Relaxed structures from a DFT study of SiMe4 adsorbed on β-Si3N4(0001) with 6.0 F and 6.0 NH per nm²

They can include metastable forms and reference structures, such as a clean host or a free molecule. Learned potentials proposed many of the starting structures, and made any amorphous part.

A slab (C4F9H39N60Si46), relaxed in r2SCAN+rVV10 with the first 60 atoms held:
158
Lattice="13.1581 0 0 -6.5791 11.3953 0 0 0 29" pbc="T T F"
H 10.907 0.976 5
H 6.859 1.361 5
H 1.971 1.461 5
H 4.328 4.775 5
H 0.28 5.159 5
H 8.55 5.26 5
H -2.251 8.573 5
H 6.859 8.957 5
H 1.971 9.058 5
H 4.546 1.866 5.36
H -0.657 2.727 5.36
H 9.268 3.005 5.359
H -2.033 5.664 5.36
H 5.922 6.525 5.36
H 2.689 6.803 5.359
H 4.546 9.463 5.36
H -0.657 10.323 5.36
H -3.89 10.602 5.359
N 8.772 0 6.197
Si 10.487 0.212 6.197
Si 7.731 1.379 6.197
Si 1.52 2.207 6.197
N -0.203 2.392 6.197
N 4.609 2.426 6.197
N 8.752 2.779 6.197
N 2.193 3.798 6.197
Si 3.908 4.011 6.197
Si 1.152 5.177 6.197
Si 8.099 6.006 6.197
N -1.97 6.225 6.197
N 6.376 6.191 6.197
N 2.173 6.577 6.197
N -4.386 7.597 6.197
Si -2.672 7.809 6.197
Si 7.731 8.975 6.197
Si 1.52 9.804 6.197
N -0.203 9.989 6.197
N 4.609 10.023 6.197
N -4.406 10.375 6.197
N 4.386 0 7.649
N 10.985 1.02 7.649
N 1.97 1.372 7.649
N 6.782 1.406 7.649
Si 5.059 1.591 7.649
Si -1.152 2.42 7.649
Si 9.251 3.586 7.649
N -2.193 3.799 7.649
N 4.406 4.818 7.649
N 0.203 5.205 7.649
N 8.549 5.171 7.649
Si -1.52 5.389 7.649
Si 5.427 6.218 7.649
Si 2.672 7.384 7.649
N 4.386 7.597 7.649
N -2.173 8.617 7.649
N 1.97 8.969 7.649
N 6.782 9.003 7.649
Si 5.059 9.188 7.649
Si -1.152 10.017 7.649
Si -3.908 11.183 7.649
N 8.771 0 9.104
Si 10.488 0.201 9.092
Si 7.738 1.385 9.092
Si 1.51 2.21 9.093
N -0.218 2.386 9.104
N 4.621 2.415 9.105
N 8.754 2.794 9.103
N 2.193 3.798 9.104
Si 3.909 4 9.092
Si 1.16 5.184 9.092
Si 8.089 6.01 9.092
N -1.959 6.214 9.103
N 6.361 6.186 9.104
N 2.176 6.593 9.104
N -4.386 7.598 9.104
Si -2.67 7.8 9.092
Si 7.739 8.984 9.094
Si 1.509 9.808 9.093
N -0.219 9.984 9.105
N 4.622 10.013 9.105
N -4.402 10.392 9.105
N 10.949 1.027 10.536
N 1.993 1.398 10.538
N 6.792 1.373 10.536
N 4.371 4.827 10.534
N 0.213 5.17 10.535
N 8.573 5.197 10.535
N -2.208 8.624 10.537
N 1.996 8.997 10.536
N 6.795 8.973 10.54
Si 5.075 1.591 10.574
Si -1.164 2.405 10.569
Si 9.243 3.602 10.568
Si -1.503 5.383 10.566
Si 5.417 6.205 10.57
Si 2.665 7.401 10.57
Si 5.078 9.186 10.572
Si -1.162 10.003 10.573
Si -3.914 11.199 10.574
N 4.386 0.001 10.677
N 10.964 3.796 10.667
N 4.387 7.597 10.674
N -0.145 2.356 11.944
N 4.609 2.504 11.948
N 8.689 2.744 11.943
N 6.439 6.151 11.945
N -1.971 6.289 11.94
N 2.105 6.545 11.944
N -0.141 9.947 11.948
N 4.612 10.097 11.947
Si 10.464 0.23 11.982
Si 7.729 1.351 11.977
Si 1.541 2.221 11.981
Si 3.882 4.034 11.98
Si 1.145 5.151 11.98
Si 8.125 6.016 11.981
Si -2.693 7.818 11.978
Si 7.731 8.95 11.984
Si 1.546 9.813 11.982
N -4.461 10.339 11.952
N 8.772 0 12.134
N 2.19 3.801 12.133
N -4.385 7.595 12.134
H 4.593 1.972 12.811
H -0.612 2.591 12.81
H 9.13 3.027 12.81
H -1.939 5.769 12.809
H 5.972 6.388 12.811
H 2.55 6.824 12.81
H 4.641 9.575 12.814
H -0.612 10.156 12.82
H -3.979 10.592 12.808
F 4.335 4.899 13.24
F 10.923 1.073 13.255
F 6.772 1.336 13.252
F 2.031 1.409 13.261
F 0.186 5.129 13.255
F 8.622 5.195 13.255
F -2.22 8.64 13.256
F 6.77 8.924 13.256
F 2.045 8.996 13.257
H 4.645 0.03 14.046
H 5.482 2.955 14.854
C -2.336 11.232 15.046
H -3.42 11.361 14.999
H -2.131 10.188 15.289
H 3.801 2.989 15.403
H 7.356 0.636 15.654
C 4.827 2.764 15.707
Si 4.988 1.002 16.317
H 5.098 3.481 16.487
C 6.79 0.571 16.585
H 0.319 10.95 16.972
H 7.255 1.248 17.305
H 2.995 1.068 17.8
C 4.047 0.802 17.923
H -2.49 11.167 18.282
H 4.46 1.442 18.706

A slab (C4F9H39N60Si46), relaxed in r2SCAN+rVV10 with the first 60 atoms held:
158
Lattice="13.1581 0 0 -6.5791 11.3953 0 0 0 29" pbc="T T F"
H 10.907 0.976 5
H 6.859 1.361 5
H 1.971 1.461 5
H 4.328 4.775 5
H 0.28 5.159 5
H 8.55 5.26 5
H -2.251 8.573 5
H 6.859 8.957 5
H 1.971 9.058 5
H 4.546 1.866 5.36
H -0.657 2.727 5.36
H 9.268 3.005 5.359
H -2.033 5.664 5.36
H 5.922 6.525 5.36
H 2.689 6.803 5.359
H 4.546 9.463 5.36
H -0.657 10.323 5.36
H -3.89 10.602 5.359
N 8.772 0 6.197
Si 10.487 0.212 6.197
Si 7.731 1.379 6.197
Si 1.52 2.207 6.197
N -0.203 2.392 6.197
N 4.609 2.426 6.197
N 8.752 2.779 6.197
N 2.193 3.798 6.197
Si 3.908 4.011 6.197
Si 1.152 5.177 6.197
Si 8.099 6.006 6.197
N -1.97 6.225 6.197
N 6.376 6.191 6.197
N 2.173 6.577 6.197
N -4.386 7.597 6.197
Si -2.672 7.809 6.197
Si 7.731 8.975 6.197
Si 1.52 9.804 6.197
N -0.203 9.989 6.197
N 4.609 10.023 6.197
N -4.406 10.375 6.197
N 4.386 0 7.649
N 10.985 1.02 7.649
N 1.97 1.372 7.649
N 6.782 1.406 7.649
Si 5.059 1.591 7.649
Si -1.152 2.42 7.649
Si 9.251 3.586 7.649
N -2.193 3.799 7.649
N 4.406 4.818 7.649
N 0.203 5.205 7.649
N 8.549 5.171 7.649
Si -1.52 5.389 7.649
Si 5.427 6.218 7.649
Si 2.672 7.384 7.649
N 4.386 7.597 7.649
N -2.173 8.617 7.649
N 1.97 8.969 7.649
N 6.782 9.003 7.649
Si 5.059 9.188 7.649
Si -1.152 10.017 7.649
Si -3.908 11.183 7.649
N 8.773 0 9.105
Si 10.489 0.201 9.094
Si 7.739 1.385 9.092
Si 1.509 2.212 9.092
N -0.219 2.386 9.105
N 4.622 2.417 9.103
N 8.756 2.794 9.104
N 2.193 3.799 9.104
Si 3.909 4.001 9.092
Si 1.16 5.184 9.092
Si 8.088 6.009 9.093
N -1.959 6.214 9.104
N 6.36 6.185 9.105
N 2.177 6.593 9.106
N -4.387 7.597 9.104
Si -2.67 7.799 9.092
Si 7.738 8.983 9.092
Si 1.51 9.807 9.093
N -0.218 9.984 9.103
N 4.621 10.011 9.106
N -4.404 10.392 9.103
N 10.951 1.024 10.54
N 1.995 1.401 10.536
N 6.794 1.373 10.536
N 4.371 4.827 10.536
N 0.213 5.168 10.534
N 8.573 5.197 10.537
N -2.208 8.626 10.534
N 1.992 8.995 10.538
N 6.793 8.971 10.537
Si 5.078 1.59 10.568
Si -1.163 2.404 10.572
Si 9.244 3.602 10.571
Si -1.503 5.386 10.57
Si 5.417 6.206 10.572
Si 2.663 7.4 10.575
Si 5.076 9.185 10.575
Si -1.165 10.005 10.566
Si -3.913 11.202 10.567
N 4.386 0.003 10.665
N -2.193 3.797 10.674
N 4.385 7.596 10.675
N -0.14 2.351 11.947
N 4.61 2.498 11.943
N 8.687 2.744 11.946
N 6.44 6.155 11.946
N -1.967 6.299 11.943
N -0.148 9.959 11.941
N -4.462 10.344 11.941
Si 10.465 0.225 11.985
Si 7.727 1.351 11.982
Si 1.546 2.218 11.982
Si 3.885 4.027 11.978
Si 1.143 5.148 11.981
Si 8.127 6.019 11.981
N 2.103 6.543 11.95
Si -2.692 7.828 11.98
Si 7.734 8.953 11.978
Si 1.538 9.817 11.98
N 4.608 10.09 11.952
N 2.193 3.8 12.137
N -4.384 7.599 12.131
N 2.192 11.394 12.136
H 4.636 1.975 12.809
H -0.606 2.595 12.812
H 9.128 3.028 12.812
H -1.937 5.778 12.811
H 5.981 6.421 12.81
H 2.525 6.838 12.823
H 4.626 9.558 12.817
H -0.615 10.193 12.808
H -4.031 10.633 12.809
F 0.168 5.113 13.241
F 10.923 1.069 13.257
F 6.767 1.33 13.255
F 2.048 1.4 13.255
F 4.356 4.862 13.252
F 8.625 5.2 13.255
F -2.23 8.667 13.255
F 6.788 8.946 13.258
F 2.008 8.994 13.261
H 4.448 7.414 14.044
H 2.381 5.194 14.909
C 4.429 7.864 15.043
H 3.772 8.735 15.001
H 5.438 8.212 15.268
H 1.497 6.64 15.413
H 5.315 4.775 15.652
C 2.21 5.879 15.742
Si 3.817 6.639 16.328
H 1.727 5.303 16.536
C 5.103 5.303 16.584
H 6.042 5.725 16.951
H 4.766 4.565 17.316
H 2.765 8.329 17.818
C 3.533 7.559 17.933
H 4.445 8.053 18.276
H 3.205 6.883 18.726

A slab (C4F9H39N60Si46), relaxed in r2SCAN+rVV10 with the first 60 atoms held:
158
Lattice="13.1581 0 0 -6.5791 11.3953 0 0 0 29" pbc="T T F"
H 10.907 0.976 5
H 6.859 1.361 5
H 1.971 1.461 5
H 4.328 4.775 5
H 0.28 5.159 5
H 8.55 5.26 5
H -2.251 8.573 5
H 6.859 8.957 5
H 1.971 9.058 5
H 4.546 1.866 5.36
H -0.657 2.727 5.36
H 9.268 3.005 5.359
H -2.033 5.664 5.36
H 5.922 6.525 5.36
H 2.689 6.803 5.359
H 4.546 9.463 5.36
H -0.657 10.323 5.36
H -3.89 10.602 5.359
N 8.772 0 6.197
Si 10.487 0.212 6.197
Si 7.731 1.379 6.197
Si 1.52 2.207 6.197
N -0.203 2.392 6.197
N 4.609 2.426 6.197
N 8.752 2.779 6.197
N 2.193 3.798 6.197
Si 3.908 4.011 6.197
Si 1.152 5.177 6.197
Si 8.099 6.006 6.197
N -1.97 6.225 6.197
N 6.376 6.191 6.197
N 2.173 6.577 6.197
N -4.386 7.597 6.197
Si -2.672 7.809 6.197
Si 7.731 8.975 6.197
Si 1.52 9.804 6.197
N -0.203 9.989 6.197
N 4.609 10.023 6.197
N -4.406 10.375 6.197
N 4.386 0 7.649
N 10.985 1.02 7.649
N 1.97 1.372 7.649
N 6.782 1.406 7.649
Si 5.059 1.591 7.649
Si -1.152 2.42 7.649
Si 9.251 3.586 7.649
N -2.193 3.799 7.649
N 4.406 4.818 7.649
N 0.203 5.205 7.649
N 8.549 5.171 7.649
Si -1.52 5.389 7.649
Si 5.427 6.218 7.649
Si 2.672 7.384 7.649
N 4.386 7.597 7.649
N -2.173 8.617 7.649
N 1.97 8.969 7.649
N 6.782 9.003 7.649
Si 5.059 9.188 7.649
Si -1.152 10.017 7.649
Si -3.908 11.183 7.649
N 8.772 0 9.104
Si 10.488 0.202 9.093
Si 7.738 1.386 9.093
Si 1.51 2.212 9.091
N -0.218 2.387 9.104
N 4.622 2.416 9.105
N 8.755 2.794 9.104
N 2.194 3.799 9.103
Si 3.91 4 9.093
Si 1.16 5.184 9.092
Si 8.089 6.009 9.092
N -1.958 6.214 9.104
N 6.361 6.185 9.104
N 2.176 6.593 9.105
N -4.386 7.597 9.104
Si -2.669 7.799 9.092
Si 7.739 8.982 9.092
Si 1.509 9.808 9.093
N -0.219 9.984 9.104
N 4.621 10.013 9.104
N -4.404 10.391 9.105
N 10.95 1.028 10.536
N 1.996 1.401 10.533
N 6.792 1.373 10.537
N 4.373 4.826 10.538
N 0.214 5.17 10.536
N 8.575 5.197 10.536
N -2.207 8.625 10.535
N 1.993 8.996 10.537
N 6.791 8.964 10.534
Si 5.076 1.589 10.573
Si -1.162 2.405 10.57
Si 9.244 3.602 10.57
Si -1.503 5.385 10.569
Si 5.418 6.205 10.571
Si 2.663 7.402 10.571
Si 5.075 9.185 10.57
Si -1.162 10.004 10.572
Si -3.916 11.2 10.571
N 4.384 0 10.675
N -2.192 3.796 10.671
N 4.385 7.597 10.674
N -0.139 2.352 11.944
N 4.61 2.497 11.949
N 8.688 2.745 11.945
N 6.44 6.153 11.945
N -1.969 6.293 11.942
N 2.105 6.546 11.946
N -0.142 9.957 11.947
N 4.614 10.097 11.946
N -4.483 10.345 11.944
Si 10.465 0.23 11.982
Si 7.727 1.352 11.983
Si 1.548 2.224 11.975
Si 3.887 4.027 11.983
Si 1.147 5.152 11.981
Si 8.128 6.017 11.982
Si -2.689 7.824 11.978
Si 7.725 8.945 11.978
Si 1.544 9.817 11.982
N 8.773 0.002 12.134
N 2.194 3.803 12.131
N -4.383 7.598 12.133
H 4.618 1.963 12.811
H -0.605 2.585 12.813
H 9.126 3.031 12.812
H -1.939 5.773 12.811
H 5.974 6.388 12.813
H 2.544 6.831 12.813
H 4.635 9.572 12.812
H -0.605 10.225 12.809
H -4.068 10.647 12.818
F 2.058 1.408 13.245
F -2.213 8.656 13.249
F 10.927 1.072 13.255
F 6.772 1.332 13.258
F 4.345 4.871 13.256
F 0.189 5.127 13.255
F 8.626 5.199 13.256
F 6.768 8.919 13.255
F 2.045 8.998 13.256
H -2.537 11.117 14.017
H -5.729 11.072 14.817
H -4.182 8.44 15.01
C -2.368 11.308 15.079
H 4.276 0.996 15.214
H -1.391 10.886 15.331
C -5.377 11.326 15.819
H 1.219 1.021 15.895
C -3.801 8.725 15.993
H -2.824 8.25 16.116
Si -3.7 10.583 16.195
H -6.118 10.952 16.531
H -4.476 8.301 16.741
C -3.228 10.99 17.961
H 3.418 0.674 18.117
H -2.259 10.558 18.224
H -3.965 10.599 18.666

A slab (C4F9H39N60Si46), relaxed in r2SCAN+rVV10 with the first 60 atoms held:
158
Lattice="13.1581 0 0 -6.5791 11.3953 0 0 0 29" pbc="T T F"
H 10.907 0.976 5
H 6.859 1.361 5
H 1.971 1.461 5
H 4.328 4.775 5
H 0.28 5.159 5
H 8.55 5.26 5
H -2.251 8.573 5
H 6.859 8.957 5
H 1.971 9.058 5
H 4.546 1.866 5.36
H -0.657 2.727 5.36
H 9.268 3.005 5.359
H -2.033 5.664 5.36
H 5.922 6.525 5.36
H 2.689 6.803 5.359
H 4.546 9.463 5.36
H -0.657 10.323 5.36
H -3.89 10.602 5.359
N 8.772 0 6.197
Si 10.487 0.212 6.197
Si 7.731 1.379 6.197
Si 1.52 2.207 6.197
N -0.203 2.392 6.197
N 4.609 2.426 6.197
N 8.752 2.779 6.197
N 2.193 3.798 6.197
Si 3.908 4.011 6.197
Si 1.152 5.177 6.197
Si 8.099 6.006 6.197
N -1.97 6.225 6.197
N 6.376 6.191 6.197
N 2.173 6.577 6.197
N -4.386 7.597 6.197
Si -2.672 7.809 6.197
Si 7.731 8.975 6.197
Si 1.52 9.804 6.197
N -0.203 9.989 6.197
N 4.609 10.023 6.197
N -4.406 10.375 6.197
N 4.386 0 7.649
N 10.985 1.02 7.649
N 1.97 1.372 7.649
N 6.782 1.406 7.649
Si 5.059 1.591 7.649
Si -1.152 2.42 7.649
Si 9.251 3.586 7.649
N -2.193 3.799 7.649
N 4.406 4.818 7.649
N 0.203 5.205 7.649
N 8.549 5.171 7.649
Si -1.52 5.389 7.649
Si 5.427 6.218 7.649
Si 2.672 7.384 7.649
N 4.386 7.597 7.649
N -2.173 8.617 7.649
N 1.97 8.969 7.649
N 6.782 9.003 7.649
Si 5.059 9.188 7.649
Si -1.152 10.017 7.649
Si -3.908 11.183 7.649
N 8.773 0 9.104
Si 10.489 0.201 9.094
Si 7.74 1.385 9.092
Si 1.509 2.212 9.092
N -0.219 2.386 9.105
N 4.622 2.417 9.103
N 8.756 2.794 9.104
N 2.193 3.799 9.103
Si 3.909 4.001 9.091
Si 1.16 5.184 9.093
Si 8.089 6.01 9.092
N -1.958 6.214 9.104
N 6.361 6.186 9.104
N 2.176 6.593 9.106
N -4.387 7.597 9.104
Si -2.67 7.798 9.092
Si 7.738 8.982 9.092
Si 1.51 9.808 9.092
N -0.218 9.984 9.102
N 4.622 10.012 9.106
N -4.404 10.392 9.103
N 10.951 1.025 10.539
N 1.995 1.401 10.535
N 6.794 1.373 10.535
N 4.371 4.828 10.534
N 0.214 5.168 10.537
N 8.574 5.197 10.536
N -2.208 8.626 10.534
N 1.992 8.996 10.538
N 6.794 8.971 10.537
Si 5.078 1.589 10.567
Si -1.162 2.404 10.572
Si 9.244 3.602 10.571
Si -1.502 5.386 10.57
Si 5.417 6.206 10.571
Si 2.664 7.401 10.574
Si 5.076 9.186 10.575
Si -1.165 10.005 10.566
Si -3.913 11.202 10.566
N 4.386 0.003 10.664
N -2.193 3.797 10.673
N 4.386 7.597 10.674
N -0.14 2.352 11.946
N 4.61 2.498 11.941
N 8.687 2.745 11.946
N 6.44 6.157 11.945
N -1.965 6.298 11.944
N 2.106 6.544 11.949
N -0.148 9.96 11.94
N -4.462 10.344 11.941
Si 10.464 0.225 11.984
Si 7.727 1.351 11.981
Si 1.546 2.218 11.981
Si 3.885 4.026 11.974
Si 1.147 5.15 11.983
Si 8.127 6.018 11.981
Si -2.691 7.827 11.98
Si 7.735 8.952 11.977
Si 1.537 9.818 11.978
N 4.608 10.091 11.952
N 8.771 0 12.134
N 2.194 3.8 12.135
N -4.383 7.598 12.13
H 4.637 1.975 12.808
H -0.606 2.59 12.813
H 9.128 3.028 12.812
H -1.934 5.777 12.812
H 5.981 6.42 12.809
H 2.526 6.844 12.822
H 4.621 9.559 12.817
H -0.615 10.192 12.807
H -4.028 10.632 12.808
F 4.357 4.864 13.245
F 10.922 1.072 13.256
F 6.766 1.331 13.254
F 2.048 1.4 13.254
F 0.184 5.123 13.253
F 8.625 5.2 13.255
F -2.229 8.667 13.254
F 6.79 8.944 13.258
F 2.006 8.995 13.259
H 4.418 7.436 14.012
H 2.605 5.046 15.034
C 4.408 7.851 15.025
H 3.611 8.595 15.069
H 5.359 8.365 15.179
H 5.726 4.86 15.339
H 1.706 6.288 15.912
C 2.555 5.602 15.973
C 5.605 5.343 16.311
Si 4.15 6.52 16.322
H 6.535 5.87 16.54
H 2.334 4.881 16.765
H 5.483 4.556 17.059
C 4.035 7.354 17.995
H 3.186 8.041 18.037
H 4.937 7.929 18.214
H 3.907 6.622 18.795
